Relaxed point defects in TeS4O14 (P21/c)

Each is one defect in a periodic cell, named by the atoms that it adds and removes. Nearby atoms may have rearranged, and its site needn't be the most stable one. Unless it was free, the lattice is the bulk crystal's, which may come from another functional.

One O vacancy (O111S32Te8), relaxed in r2SCAN+rVV10:
151
Lattice="10.5697 -8.0336 0.008 -21.1393 0 -0.016 29.1376 -16.0672 -11.7189" pbc="T T T"
S 17.942 -18.002 -11.696
S 28.514 -17.998 -11.699
S 14.166 -18.107 -11.566
S 24.728 -18.108 -11.555
O 19.982 -21.059 -11.462
O 30.494 -21.034 -11.432
O 17.657 -21.975 -11.337
O 28.176 -21.968 -11.313
O 12.723 -17.36 -11.126
O 23.276 -17.368 -11.137
O 15.16 -17.21 -11.103
O 25.716 -17.216 -11.067
O 9.011 -15.376 -10.884
O 19.534 -15.36 -10.87
O 14.114 -19.403 -10.79
O 24.664 -19.408 -10.776
O 23.06 -21.932 -10.492
O 33.719 -21.883 -10.462
O 11.116 -19.082 -10.374
O 21.676 -19.079 -10.344
O 18.055 -17.575 -10.335
O 28.629 -17.57 -10.338
S 11.771 -17.893 -9.978
S 22.327 -17.879 -9.975
O 15.826 -21.476 -9.902
O 26.353 -21.478 -9.868
S 6.676 -13.515 -9.843
S 17.204 -13.51 -9.818
O 11.035 -16.725 -9.602
O 21.591 -16.707 -9.617
O 18.045 -20.477 -9.381
O 28.569 -20.469 -9.36
O 7.022 -14.836 -9.059
O 17.561 -14.828 -9.033
Te 8.726 -15.816 -8.864
Te 19.269 -15.803 -8.85
O 12.77 -18.186 -8.811
O 23.336 -18.151 -8.805
O 9.829 -14.158 -8.761
O 20.381 -14.147 -8.759
Te 13.892 -19.838 -8.711
Te 24.437 -19.813 -8.709
O 15.593 -18.852 -8.533
O 26.149 -18.849 -8.53
O 15.145 -16.459 -8.206
O 25.722 -16.452 -8.201
O 22.138 -12.717 -7.951
O 11.56 -12.701 -7.945
S 26.516 -17.529 -7.752
S 15.941 -17.531 -7.748
O 17.361 -17.462 -7.686
O 27.936 -17.471 -7.7
S 10.818 -13.868 -7.581
S 21.382 -13.873 -7.585
O 4.556 -13.546 -7.259
O 11.465 -15.062 -7.185
O 22.011 -15.078 -7.195
O 15.078 -13.541 -7.229
O -0.568 -9.823 -7.101
O 10.022 -9.812 -7.108
O 8.477 -15.39 -6.792
O 19.037 -15.373 -6.78
O 3.041 -11.35 -6.71
O 13.6 -11.31 -6.688
O 7.413 -13.206 -6.482
O 17.991 -13.18 -6.47
O 9.853 -13.339 -6.441
O 20.43 -13.333 -6.439
O 4.963 -9.92 -6.255
O 15.548 -9.915 -6.256
O 2.645 -8.989 -6.149
O 13.247 -8.946 -6.097
S 8.41 -14.095 -6.012
S 18.985 -14.076 -6.002
S 4.569 -13.973 -5.888
S 15.193 -13.976 -5.869
S 3.384 -10.153 -5.841
S 13.976 -10.128 -5.821
S -0.406 -10.063 -5.706
S 10.174 -10.06 -5.713
O 15.933 -15.143 -5.575
O 5.255 -15.166 -5.542
O 13.617 -14.209 -5.452
O 3.01 -14.133 -5.522
O -1.848 -10.82 -5.265
O 8.738 -10.811 -5.282
O 0.592 -10.954 -5.238
O 11.175 -10.946 -5.242
O 4.979 -12.791 -5.017
O 15.544 -12.786 -4.994
O -0.47 -8.768 -4.93
O 10.114 -8.762 -4.935
O 8.564 -14.342 -4.616
O 19.142 -14.322 -4.607
O 3.492 -10.574 -4.478
O 14.103 -10.542 -4.455
O -3.462 -9.098 -4.528
O 7.146 -9.068 -4.539
S -2.808 -10.287 -4.126
S 7.773 -10.272 -4.141
O -9.379 -6.682 -4.047
S -7.939 -6.698 -3.989
O 1.22 -6.666 -4.02
S 2.64 -6.603 -3.959
O 7.02 -11.427 -3.778
O 17.594 -11.453 -3.734
O 3.434 -7.68 -3.51
O -7.561 -5.328 -3.176
O 2.999 -5.287 -3.172
O -1.817 -9.988 -2.952
O 8.771 -9.991 -2.963
Te -5.898 -4.34 -3.017
Te 4.714 -4.322 -2.981
Te -0.71 -8.331 -2.855
Te 9.87 -8.33 -2.87
O -4.806 -6.03 -2.893
O 5.818 -5.978 -2.896
O 0.999 -9.308 -2.672
O 11.594 -9.292 -2.671
O 0.575 -3.654 -2.355
O -10.011 -3.668 -2.349
O -3.031 -7.456 -2.116
O 7.55 -7.443 -2.101
S 11.939 -10.616 -1.885
S -9.215 -2.594 -1.898
S -3.753 -6.27 -1.763
O -7.794 -2.66 -1.837
O 2.79 -2.649 -1.829
S 6.814 -6.277 -1.723
O -10.025 -6.586 -1.393
O 0.501 -6.558 -1.375
O -3.077 -5.066 -1.45
O 7.465 -5.087 -1.323
O -15.136 -2.283 -1.242
O -4.549 -2.284 -1.23
O -6.102 -4.752 -0.918
O 4.477 -4.757 -0.913
O -0.975 -8.775 -0.84
O 9.598 -8.776 -0.846
O -7.078 -6.988 -0.738
O 3.414 -6.942 -0.606
O 5.853 -6.812 -0.583
O -4.647 -6.739 -0.54
O -9.62 -2.17 -0.393
O 0.958 -2.163 -0.395
O -11.936 -3.101 -0.278
O -1.359 -3.1 -0.279
S -6.15 -6.066 -0.181
S 4.415 -6.055 -0.138
S -9.906 -6.153 -0.034
S 0.617 -6.133 -0.013
